Relaxed structures from a DFT study of N on O's site in amorphous In-Ga-Zn oxide (In:Ga:Zn = 2:2:1)

They can include metastable forms and reference structures, such as a clean host or a free molecule. Learned potentials proposed many of the starting structures, and made any amorphous part.

A periodic cell (Ga28In28O98Zn14), relaxed in HSE06:
168
Lattice="12.9176 0 0 0 12.9176 0 0 0 12.9176" pbc="T T T"
O 7.761 7.863 0.036
O 4.885 0.798 0.067
Ga 8.456 11.571 0.137
Ga 9.252 3.476 0.314
O 1.326 11.377 0.406
In 4.372 5.806 0.611
In 9.282 6.555 0.602
Ga 1.363 6.69 0.569
In 1.136 0.578 0.723
O 3.809 3.755 0.655
In 12.287 4.188 0.691
O 1.913 8.441 0.806
O 7.705 0.095 0.961
O 10.735 2.364 0.965
O 11.967 0.021 1.111
Ga 11.48 11.101 1.051
O 9.7 10.731 1.209
O 0.773 2.728 1.304
O 10.278 4.831 1.33
Ga 3.821 9.269 1.286
O 7.771 2.87 1.443
O 4.923 7.73 1.439
O 4.804 11.104 1.436
Ga 6.724 7.907 1.569
O 12.818 6.105 1.747
Zn 4.196 0.136 1.773
O 2.503 5.771 1.801
Zn 1.292 9.969 1.937
In 2.458 3.655 2.241
O 7.586 6.349 2.165
O 10.211 7.698 2.191
O 2.378 0.472 2.4
Zn 9.236 9.339 2.476
O 12.406 10.341 2.469
O 7.281 9.303 2.607
In 7.633 1.132 2.749
In 6.952 4.305 2.703
O 5.058 5.068 2.792
O 2.984 9.774 2.831
In 11.438 1.233 2.898
Ga 11.682 6.973 2.961
O 5.655 0.337 3.051
In 6.099 11.022 3.051
Zn 10.085 4.51 3.224
O 9.511 0.543 3.375
In 1.582 6.386 3.634
O 11.079 3.014 3.818
O 3.317 2.571 3.922
O 0.143 7.825 3.9
O 1.262 4.399 3.974
Zn 8.016 6.795 4.045
O 9.982 10.396 3.969
Ga 2.045 1.202 4.058
O 6.927 2.6 4.15
O 8.418 4.787 4.169
O 11.432 5.588 4.201
Ga 11.878 10.667 4.182
Zn 5.183 1.661 4.343
Ga 4.771 6.105 4.284
O 3.333 7.219 4.271
O 0.313 1.829 4.365
O 7.511 11.706 4.398
Ga 9.295 12.067 4.496
O 11.962 12.492 4.457
Ga 12.569 3.765 4.616
O 6.196 7.195 4.698
In 3.499 9.249 4.785
O 5.09 10.527 4.816
O 9.381 7.498 5.085
O 1.644 9.837 5.443
O 1.932 0.255 5.65
Ga 0.029 0.419 5.838
Zn 3.438 3.397 5.792
In 8.184 3.452 5.771
O 4.489 5.029 5.8
In 9.537 9.35 5.796
O 11.785 9.746 5.752
Zn 10.431 6.033 5.859
In 0.292 8.194 5.992
O 4.626 1.685 6.133
In 6.422 11.242 6.221
O 9.621 11.723 6.259
O 12.092 4.09 6.43
Ga 6.169 7.907 6.391
O 9.523 2.014 6.455
O 1.467 6.449 6.482
O 7.404 9.292 6.622
O 6.964 0.256 6.742
O 4.396 8.375 6.764
O 9.266 4.885 6.969
O 11.675 7.098 7.015
O 6.543 3.516 7.138
Ga 1.482 10.672 7.064
Ga 11.013 2.79 7.236
O 12.254 1.391 7.261
Ga 5.528 5.052 7.349
O 6.808 6.417 7.348
O 0.069 11.832 7.261
In 3.171 0.702 7.371
O 2.53 2.848 7.374
Zn 11.175 11.01 7.421
Ga 6.045 1.748 7.455
In 8.964 0.281 7.626
In 0.123 5.429 7.834
In 3.053 7.074 7.783
O 10.03 9.417 7.808
O 2.927 11.496 7.772
O 1.294 8.967 7.889
O 5.728 10.914 8.187
Ga 8.313 5.728 8.303
Ga 10.773 7.768 8.554
O 4.854 1.013 8.686
O 4.524 5.825 8.655
In 8.063 9.333 8.717
O 10.694 12.402 8.823
O 7.677 1.453 8.867
O 9.034 7.29 8.891
O 8.169 11.458 8.873
O 10.47 3.056 8.992
In 4.022 10.241 8.996
In 12.633 0.218 9.066
O 1.831 0.977 9.146
Ga 1.99 2.881 9.098
O 0.343 3.743 9.204
O 1.68 6.321 9.234
In 6.394 12.6 9.283
O 11.908 6.399 9.419
In 0.552 8.041 9.587
O 7.711 4.635 9.674
O 3.726 8.348 9.743
Zn 8.632 2.859 9.787
O 11.642 8.975 9.803
Zn 5.309 7.028 10.077
O 6.631 8.571 10.077
Ga 11.826 3.155 10.22
Zn 9.576 11.56 10.176
O 0.783 11.824 10.445
O 2.894 3.558 10.525
O 3.851 11.695 10.57
Ga 2.369 12.79 10.592
O 12.106 1.416 10.796
Zn 2.106 5.287 10.887
O 9.152 9.631 10.87
O 1.392 9.075 11.122
Zn 11.71 5.943 11.271
O 6.658 12.65 11.262
Ga 6.878 4.699 11.366
Ga 10.785 8.974 11.443
O 6.006 3.059 11.579
Ga 3.051 8.412 11.551
Ga 7.517 9.029 11.611
O 11.294 4.073 11.706
O 5.615 5.972 11.723
O 8.914 2.242 11.756
Ga 0.668 10.604 11.814
O 9.736 12.263 11.911
O 2.312 1.045 11.997
In 3.964 2.474 11.982
O 2.966 6.645 12.087
O 10.689 7.311 12.141
O 0.57 5.571 12.197
In 10.705 1.072 12.291
In 5.176 11.546 12.294
In 6.965 1.433 12.419
O 4.153 9.568 12.389
O 11.863 10.187 12.384
O 8.31 4.919 12.506
O 7.045 10.47 12.623

A periodic cell (Ga28In28O98Zn14), relaxed in r2SCAN:
168
Lattice="12.9176 0 0 0 12.9176 0 0 0 12.9176" pbc="T T T"
O 4.888 0.767 0.079
Ga 8.426 11.541 0.141
Ga 9.237 3.443 0.33
O 1.381 11.329 0.427
Ga 1.367 6.65 0.534
O 3.925 3.717 0.607
In 4.411 5.801 0.57
In 9.252 6.535 0.595
In 1.192 0.542 0.666
In 12.244 4.068 0.876
O 10.709 2.318 0.953
O 1.881 8.346 1.027
Ga 11.464 11.096 1.025
O 12.002 0.004 1.087
O 7.669 12.903 1.097
O 9.696 10.667 1.181
O 0.899 2.679 1.277
O 10.224 4.822 1.335
Ga 3.757 9.25 1.303
O 4.911 7.731 1.448
O 4.784 11.09 1.425
O 7.745 2.788 1.454
Ga 6.718 7.914 1.566
O 2.528 5.683 1.747
Zn 4.165 0.112 1.786
O 12.852 6.033 1.832
Zn 1.249 9.951 2.007
In 2.602 3.593 2.214
O 7.561 6.337 2.182
O 10.22 7.678 2.181
O 2.358 0.48 2.422
Zn 9.277 9.323 2.505
O 12.361 10.333 2.468
O 7.321 9.286 2.617
In 6.941 4.269 2.703
O 5.023 5.042 2.795
O 2.969 9.86 2.849
In 7.589 1.047 2.898
In 11.519 1.23 2.877
Ga 11.67 6.958 2.993
In 6.176 11.043 2.95
O 5.546 0.381 3.082
O 11.581 3.268 3.22
Zn 10.117 4.502 3.253
O 9.594 0.741 3.514
In 1.621 6.478 3.488
O 0.133 7.849 3.891
O 3.297 2.573 4.022
O 9.938 10.466 3.974
Ga 2.037 1.172 4.098
Zn 8.021 6.771 4.052
O 6.843 2.627 4.184
O 1.464 4.483 4.197
O 8.466 4.722 4.161
O 3.349 7.29 4.248
Ga 11.85 10.657 4.189
O 7.536 12.008 4.232
O 11.444 5.594 4.279
Ga 4.761 6.129 4.265
Zn 5.076 1.765 4.395
O 0.326 1.87 4.5
O 11.993 12.493 4.457
Ga 12.664 3.841 4.609
Ga 9.354 12.176 4.553
O 6.199 7.187 4.709
O 5.196 10.533 4.744
In 3.534 9.327 4.784
O 9.418 7.51 5.023
O 1.655 9.797 5.48
Zn 2.799 3.88 5.631
O 1.923 0.174 5.652
O 11.766 9.712 5.742
In 8.176 3.375 5.796
O 4.355 5.078 5.77
In 9.462 9.375 5.797
Ga 0.041 0.384 5.884
Zn 10.381 6.042 5.893
O 4.85 0.819 6.049
In 0.277 8.15 5.99
In 6.108 11.901 5.986
O 9.672 11.725 6.291
O 9.655 2.036 6.439
O 12.129 4.064 6.415
Ga 6.188 7.944 6.396
O 1.47 6.387 6.497
O 7.314 0.573 6.557
O 7.447 9.245 6.64
O 4.42 8.488 6.858
O 6.419 3.478 7.04
O 9.219 4.881 6.967
O 11.659 7.063 7.049
Ga 1.489 10.607 7.119
In 3.227 0.639 7.329
O 12.318 1.359 7.33
Ga 11.101 2.776 7.292
O 2.701 2.852 7.269
Ga 5.421 5.018 7.296
O 6.727 6.381 7.347
O 0.077 11.777 7.291
Zn 11.201 10.952 7.449
Ga 6.165 1.717 7.508
In 9.063 0.285 7.7
In 3.015 7.101 7.793
O 10.046 9.4 7.815
O 2.938 11.433 7.811
In 0.095 5.426 7.873
O 1.275 8.889 7.916
O 5.777 11.201 7.957
Ga 8.252 5.731 8.289
O 4.462 5.793 8.643
Ga 10.737 7.742 8.586
O 4.901 1.111 8.715
In 8.058 9.383 8.672
In 4.259 10.142 8.767
O 7.701 1.452 8.922
O 8.982 7.286 8.902
O 10.742 12.354 8.886
Ga 2.072 2.866 9.001
O 10.524 3.035 9.043
O 8.165 11.495 8.951
In 12.705 0.16 9.105
O 1.92 0.95 9.086
O 0.388 3.68 9.152
O 1.665 6.296 9.268
In 6.377 12.63 9.419
O 11.857 6.352 9.471
O 7.705 4.595 9.65
In 0.517 7.995 9.649
O 3.759 8.338 9.678
Zn 8.672 2.853 9.842
O 11.623 8.963 9.819
Zn 5.33 6.99 10
O 6.554 8.658 10.026
Zn 9.589 11.529 10.224
Ga 11.911 3.125 10.261
O 0.921 11.732 10.407
O 4.074 11.675 10.439
O 2.916 3.543 10.474
Ga 2.52 12.7 10.488
O 12.197 1.371 10.825
Zn 2.112 5.249 10.891
O 9.142 9.602 10.889
O 1.379 8.961 11.231
Ga 6.868 4.655 11.336
Zn 11.713 5.881 11.34
O 6.786 12.627 11.384
O 6.035 3 11.547
Ga 3.116 8.388 11.45
Ga 10.783 8.958 11.471
Ga 7.493 9.001 11.584
O 5.617 5.958 11.651
O 8.916 2.209 11.772
O 11.355 4.002 11.767
Ga 0.725 10.568 11.828
O 2.387 0.947 11.913
In 3.993 2.425 11.912
O 9.758 12.222 11.959
O 2.978 6.652 12.079
O 0.583 5.549 12.191
O 10.692 7.287 12.16
In 10.725 1.051 12.268
In 5.191 11.516 12.304
O 4.075 9.573 12.402
O 11.891 10.189 12.365
O 8.273 4.875 12.511
In 6.971 1.433 12.572
O 7.022 10.394 12.669
O 7.698 7.795 12.908

A periodic cell (Ga28In28NO97Zn14, net moment 1 μB), relaxed in r2SCAN:
168
Lattice="12.9176 0 0 0 12.9176 0 0 0 12.9176" pbc="T T T"
O 7.731 7.839 0.018
O 4.893 0.798 0.053
Ga 8.426 11.548 0.142
Ga 9.255 3.47 0.326
O 1.356 11.361 0.396
O 3.812 3.751 0.626
In 4.38 5.807 0.618
In 9.269 6.556 0.608
Ga 1.363 6.691 0.576
In 1.13 0.573 0.656
In 12.282 4.191 0.7
O 1.912 8.443 0.836
O 7.648 0.022 1.026
O 10.754 2.375 0.981
Ga 11.455 11.091 1.034
O 11.961 0.008 1.078
O 9.684 10.684 1.189
O 0.765 2.712 1.301
O 10.266 4.834 1.346
Ga 3.799 9.284 1.292
O 7.764 2.817 1.437
O 4.776 11.114 1.425
O 4.906 7.742 1.462
Ga 6.71 7.923 1.565
Zn 4.181 0.153 1.747
O 2.505 5.773 1.811
O 12.814 6.107 1.752
Zn 1.28 9.971 1.944
In 2.471 3.651 2.231
O 7.571 6.356 2.166
O 10.206 7.701 2.198
O 2.368 0.481 2.338
Zn 9.226 9.329 2.488
O 12.396 10.34 2.453
O 7.28 9.309 2.618
In 6.953 4.286 2.691
In 7.626 1.076 2.82
O 5.046 5.065 2.78
O 2.968 9.814 2.844
In 11.477 1.266 2.873
Ga 11.689 6.992 2.964
In 6.114 11.057 3.011
O 5.592 0.358 3.061
Zn 10.096 4.534 3.241
O 9.563 0.565 3.353
In 1.589 6.392 3.666
O 11.082 3.034 3.836
O 3.327 2.573 3.91
O 0.154 7.869 3.88
Ga 2.061 1.182 4
O 1.283 4.392 3.988
Zn 8.016 6.806 4.034
O 9.979 10.398 3.957
O 6.922 2.601 4.162
O 8.42 4.801 4.163
O 11.456 5.609 4.215
Ga 11.884 10.637 4.175
Ga 4.774 6.126 4.263
O 3.344 7.257 4.281
O 7.545 11.842 4.319
Zn 5.168 1.666 4.374
O 0.321 1.827 4.351
Ga 9.367 12.099 4.494
O 11.914 12.469 4.472
Ga 12.587 3.762 4.625
O 6.195 7.222 4.687
In 3.504 9.295 4.796
O 5.127 10.553 4.799
O 9.383 7.483 5.085
O 1.635 9.883 5.465
N 1.936 0.286 5.669
Zn 3.414 3.425 5.777
In 8.193 3.451 5.764
O 4.479 5.052 5.784
In 9.533 9.348 5.788
O 11.771 9.733 5.754
Ga 12.912 0.361 5.853
Zn 10.434 6.025 5.864
In 0.286 8.193 5.987
O 4.653 1.77 6.17
In 6.474 11.304 6.179
O 9.592 11.705 6.271
O 9.533 2.001 6.441
O 12.089 4.078 6.432
O 1.463 6.431 6.425
Ga 6.17 7.937 6.38
O 7.413 9.323 6.59
O 6.984 0.32 6.712
O 4.403 8.432 6.803
O 9.286 4.881 6.979
O 11.673 7.091 7.021
Ga 1.469 10.638 7.137
Ga 11.012 2.779 7.242
O 6.579 3.558 7.164
O 12.236 1.361 7.263
O 2.477 2.883 7.344
Ga 5.53 5.07 7.327
O 6.81 6.445 7.34
O 0.034 11.776 7.317
In 3.204 0.711 7.384
Ga 6.072 1.79 7.491
Zn 11.147 10.994 7.469
In 8.964 0.295 7.645
In 0.121 5.409 7.826
In 3.04 7.063 7.757
O 10.022 9.412 7.814
O 2.929 11.468 7.807
O 1.311 8.908 7.898
O 5.755 10.953 8.14
Ga 8.308 5.728 8.299
O 4.517 5.816 8.644
Ga 10.76 7.759 8.56
O 4.854 1.051 8.717
In 8.048 9.349 8.708
O 7.653 1.472 8.885
O 9.015 7.294 8.906
In 4.086 10.169 8.936
O 8.162 11.48 8.883
O 10.681 12.41 8.857
O 10.455 3.014 9.004
In 12.642 0.208 9.087
O 1.841 0.973 9.134
Ga 1.976 2.882 9.084
O 0.318 3.723 9.209
O 1.674 6.277 9.213
In 6.367 12.607 9.325
O 11.884 6.376 9.427
In 0.539 7.996 9.609
O 7.725 4.639 9.682
O 3.718 8.304 9.735
Zn 8.621 2.858 9.817
O 11.638 8.976 9.798
Zn 5.3 7.009 10.058
O 6.582 8.596 10.056
Ga 11.811 3.143 10.237
Zn 9.544 11.579 10.202
O 0.823 11.79 10.427
O 2.896 3.568 10.5
O 3.931 11.687 10.515
Ga 2.42 12.753 10.546
O 12.14 1.41 10.83
Zn 2.104 5.278 10.89
O 9.128 9.63 10.862
O 1.386 9.036 11.14
Zn 11.694 5.937 11.281
O 6.73 12.639 11.302
Ga 6.875 4.701 11.364
Ga 10.77 8.98 11.436
Ga 3.064 8.397 11.539
O 6.023 3.05 11.56
Ga 7.491 9.013 11.597
O 11.26 4.073 11.714
O 5.609 5.979 11.708
O 8.925 2.228 11.772
Ga 0.681 10.585 11.811
O 2.342 1.021 11.948
In 3.976 2.468 11.941
O 9.73 12.244 11.941
O 2.954 6.635 12.093
O 10.679 7.314 12.141
O 0.562 5.569 12.191
In 10.715 1.056 12.311
In 5.183 11.539 12.288
O 4.149 9.56 12.385
O 11.864 10.187 12.369
In 6.972 1.44 12.487
O 8.289 4.906 12.531
O 7.018 10.428 12.648

A periodic cell (Ga28In28NO97Zn14, net moment 1 μB), relaxed in HSE06:
168
Lattice="12.9176 0 0 0 12.9176 0 0 0 12.9176" pbc="T T T"
O 7.763 7.868 0.039
O 4.894 0.804 0.055
Ga 8.448 11.572 0.141
Ga 9.248 3.478 0.313
O 1.314 11.377 0.398
O 3.806 3.763 0.643
In 4.375 5.813 0.618
In 9.282 6.556 0.606
Ga 1.362 6.689 0.574
In 1.126 0.581 0.693
In 12.286 4.194 0.691
O 1.913 8.444 0.792
O 7.696 0.096 0.962
O 10.721 2.356 0.964
Ga 11.475 11.098 1.041
O 11.961 0.02 1.101
O 9.696 10.73 1.208
O 0.767 2.731 1.296
O 10.277 4.827 1.33
Ga 3.828 9.286 1.295
O 7.763 2.873 1.436
O 4.923 7.741 1.442
O 4.806 11.109 1.441
Ga 6.724 7.915 1.571
O 12.814 6.106 1.743
Zn 4.209 0.151 1.76
O 2.502 5.778 1.808
Zn 1.285 9.966 1.925
In 2.459 3.66 2.231
O 7.588 6.356 2.165
O 10.216 7.702 2.189
O 2.385 0.487 2.348
Zn 9.232 9.339 2.475
O 12.401 10.342 2.462
O 7.278 9.31 2.61
In 7.625 1.14 2.745
In 6.957 4.312 2.701
O 5.063 5.082 2.782
O 2.972 9.78 2.834
In 11.417 1.229 2.875
Ga 11.686 6.975 2.961
O 5.651 0.343 3.056
In 6.097 11.028 3.059
Zn 10.102 4.508 3.227
O 9.497 0.548 3.377
In 1.587 6.384 3.652
O 11.105 3.009 3.804
O 3.333 2.579 3.898
O 0.152 7.831 3.894
Ga 2.07 1.194 4.007
O 1.272 4.397 3.969
Zn 8.018 6.797 4.045
O 9.968 10.402 3.965
O 6.932 2.61 4.147
O 8.429 4.789 4.162
O 11.438 5.592 4.201
Ga 11.863 10.661 4.172
Ga 4.774 6.114 4.279
O 3.338 7.23 4.271
Zn 5.19 1.666 4.357
O 0.344 1.836 4.386
O 7.505 11.709 4.409
O 11.937 12.493 4.443
Ga 9.29 12.073 4.501
Ga 12.596 3.736 4.622
O 6.199 7.201 4.696
In 3.488 9.258 4.793
O 5.077 10.542 4.821
O 9.382 7.501 5.083
O 1.643 9.862 5.472
N 1.95 0.292 5.675
O 11.775 9.736 5.737
Ga 0.002 0.38 5.84
Zn 3.443 3.398 5.785
In 8.186 3.461 5.768
O 4.493 5.034 5.793
In 9.531 9.353 5.793
Zn 10.431 6.035 5.852
In 0.285 8.195 5.986
O 4.66 1.731 6.151
In 6.419 11.243 6.228
O 9.623 11.723 6.263
O 9.517 2.014 6.449
O 12.098 4.073 6.426
Ga 6.166 7.909 6.391
O 1.463 6.444 6.459
O 7.401 9.295 6.623
O 6.962 0.254 6.758
O 4.393 8.375 6.767
O 9.273 4.888 6.967
O 11.677 7.09 7.014
Ga 1.467 10.639 7.128
Ga 11.011 2.781 7.232
O 6.565 3.536 7.153
O 12.228 1.361 7.255
Ga 5.528 5.059 7.343
O 6.81 6.423 7.346
O 0.041 11.786 7.302
In 3.206 0.705 7.398
O 2.527 2.862 7.369
Zn 11.154 10.997 7.449
Ga 6.068 1.766 7.472
In 8.965 0.282 7.629
In 0.124 5.42 7.822
In 3.045 7.066 7.772
O 10.026 9.407 7.806
O 2.914 11.469 7.818
O 1.286 8.922 7.896
O 5.719 10.917 8.188
Ga 8.312 5.727 8.299
O 4.521 5.828 8.649
Ga 10.772 7.757 8.551
O 4.866 1.024 8.7
In 8.061 9.324 8.718
O 10.68 12.41 8.839
O 7.676 1.46 8.869
O 9.033 7.286 8.894
O 8.166 11.45 8.87
O 10.47 3.048 8.989
In 4.034 10.222 9.018
In 12.63 0.21 9.069
O 1.832 0.98 9.148
Ga 1.988 2.883 9.092
O 0.336 3.735 9.196
O 1.68 6.3 9.222
In 6.395 12.595 9.282
O 11.904 6.383 9.416
In 0.548 8.009 9.602
O 7.717 4.641 9.677
Zn 8.632 2.867 9.786
O 3.718 8.337 9.764
O 11.642 8.961 9.8
Zn 5.295 7.027 10.082
O 6.622 8.574 10.077
Ga 11.826 3.151 10.217
Zn 9.558 11.562 10.184
O 0.787 11.823 10.443
O 2.893 3.56 10.519
O 3.864 11.7 10.574
Ga 2.376 12.786 10.584
O 12.109 1.413 10.799
Zn 2.11 5.286 10.888
O 9.147 9.628 10.868
O 1.385 9.072 11.116
Zn 11.702 5.936 11.27
O 6.672 12.647 11.26
Ga 6.879 4.705 11.366
Ga 10.779 8.969 11.437
O 6.008 3.064 11.572
Ga 3.038 8.413 11.576
Ga 7.512 9.027 11.611
O 11.295 4.066 11.706
O 5.617 5.976 11.727
O 8.913 2.246 11.752
Ga 0.661 10.6 11.806
O 9.731 12.261 11.917
O 2.319 1.045 11.986
In 3.966 2.479 11.973
O 2.964 6.64 12.093
O 10.684 7.308 12.139
O 0.567 5.577 12.192
In 10.698 1.073 12.284
In 5.181 11.55 12.295
In 6.966 1.436 12.412
O 4.148 9.577 12.395
O 11.855 10.185 12.375
O 8.31 4.922 12.507
O 7.041 10.467 12.626

A periodic cell (Ga28In28NO97Zn14, charge -1), relaxed in r2SCAN:
168
Lattice="12.9176 0 0 0 12.9176 0 0 0 12.9176" pbc="T T T"
O 7.781 7.827 0.037
O 4.881 0.763 0.053
Ga 8.43 11.503 0.149
Ga 9.247 3.435 0.314
O 1.355 11.321 0.405
In 9.31 6.531 0.612
In 1.133 0.533 0.663
O 3.764 3.713 0.655
In 12.278 4.173 0.688
In 4.356 5.765 0.662
Ga 1.36 6.651 0.655
O 1.916 8.411 0.847
O 10.739 2.335 0.971
Ga 11.478 11.057 1.027
O 7.627 12.897 1.009
O 11.956 12.893 1.059
O 9.703 10.651 1.183
O 0.731 2.674 1.294
O 10.255 4.788 1.346
Ga 3.816 9.249 1.298
O 7.763 2.783 1.425
O 4.802 11.093 1.415
O 4.927 7.711 1.471
Ga 6.731 7.894 1.565
Zn 4.168 0.113 1.748
O 12.77 6.079 1.734
O 2.483 5.736 1.906
Zn 1.293 9.927 1.963
O 7.605 6.338 2.168
O 10.233 7.668 2.23
In 2.416 3.596 2.261
O 2.362 0.464 2.353
Zn 9.245 9.298 2.487
O 12.407 10.32 2.463
O 7.296 9.298 2.602
In 6.983 4.264 2.669
In 7.607 1.052 2.8
O 5.081 5.036 2.758
O 2.999 9.795 2.842
In 11.45 1.254 2.859
Ga 11.735 6.977 3
In 6.131 11.048 3.007
O 5.582 0.344 3.061
Zn 10.088 4.517 3.237
O 9.536 0.526 3.321
O 3.284 2.514 3.943
O 10.993 2.988 3.887
In 1.611 6.313 3.887
O 0.191 7.821 3.946
O 1.246 4.313 4.015
Zn 8.072 6.785 4.032
O 9.969 10.377 3.959
Ga 2.04 1.081 4.069
O 6.913 2.581 4.147
O 8.413 4.782 4.167
O 11.463 5.56 4.211
Ga 4.833 6.094 4.243
Ga 11.866 10.651 4.171
O 0.275 1.803 4.281
O 3.407 7.218 4.252
O 7.534 11.826 4.343
Zn 5.15 1.654 4.372
Ga 9.36 12.087 4.502
O 11.848 12.482 4.471
Ga 12.523 3.731 4.62
O 6.244 7.199 4.666
In 3.566 9.226 4.776
O 5.138 10.53 4.784
O 9.419 7.445 5.119
O 1.687 9.864 5.383
N 1.862 0.132 5.68
In 8.179 3.422 5.747
O 11.793 9.731 5.74
Ga 12.86 0.496 5.814
Zn 3.394 3.429 5.763
O 4.52 5.019 5.756
In 9.563 9.325 5.796
Zn 10.495 6 5.89
In 0.383 8.282 6.08
O 4.665 1.798 6.175
In 6.455 11.234 6.208
O 1.488 6.355 6.318
O 9.582 11.676 6.276
O 12.052 4.078 6.433
Ga 6.208 7.889 6.373
O 9.48 1.966 6.461
Ga 1.649 11.295 6.494
O 7.443 9.279 6.583
O 6.929 0.244 6.773
O 4.443 8.376 6.761
O 9.323 4.825 6.978
O 11.743 7.099 7.019
O 6.598 3.529 7.178
In 3.164 0.797 7.339
O 12.169 1.407 7.268
Ga 10.93 2.813 7.257
Ga 5.545 5.04 7.32
O 6.853 6.391 7.311
O 0.023 11.802 7.272
O 2.483 2.956 7.372
Zn 11.192 10.972 7.446
Ga 6.072 1.767 7.529
In 8.937 0.245 7.665
In 3.037 7.031 7.734
O 2.953 11.553 7.733
In 0.159 5.374 7.806
O 10.052 9.391 7.822
O 1.577 8.713 7.877
O 5.692 10.811 8.152
Ga 8.336 5.679 8.297
O 4.54 5.805 8.623
Ga 10.808 7.734 8.555
O 4.82 1.046 8.722
In 8.065 9.291 8.702
In 3.889 10.105 8.817
O 7.623 1.43 8.898
O 9.064 7.245 8.873
O 8.121 11.424 8.882
O 10.666 12.373 8.852
In 12.637 0.179 9.044
O 10.405 3.03 9.025
O 1.818 0.982 9.127
Ga 1.961 2.887 9.11
O 0.288 3.688 9.206
O 1.698 6.168 9.2
In 6.272 12.509 9.278
O 11.921 6.347 9.415
In 0.62 7.972 9.549
O 7.71 4.62 9.689
Zn 8.581 2.822 9.821
O 3.756 8.267 9.773
O 11.704 8.94 9.783
Zn 5.31 6.979 10.068
O 6.662 8.48 10.063
Ga 11.784 3.118 10.232
Zn 9.527 11.535 10.186
O 0.803 11.792 10.439
O 2.894 3.545 10.528
O 3.883 11.627 10.476
Ga 2.409 12.74 10.518
O 12.107 1.38 10.801
O 9.172 9.586 10.846
Zn 2.114 5.259 10.921
O 1.404 9.007 11.129
Zn 11.748 5.917 11.268
O 6.664 12.608 11.252
Ga 6.866 4.681 11.38
Ga 10.819 8.943 11.412
O 6.013 3.03 11.582
Ga 3.075 8.359 11.552
Ga 7.536 8.968 11.59
O 11.255 4.059 11.712
O 5.598 5.948 11.736
O 8.91 2.191 11.768
Ga 0.703 10.559 11.799
O 2.332 0.989 11.945
O 9.698 12.218 11.923
In 3.962 2.437 11.965
O 2.957 6.604 12.134
O 10.708 7.283 12.132
O 0.583 5.532 12.222
In 10.712 1.013 12.298
In 5.159 11.491 12.256
In 6.957 1.383 12.449
O 4.15 9.53 12.401
O 11.883 10.158 12.361
O 8.29 4.885 12.535
O 7.03 10.399 12.604
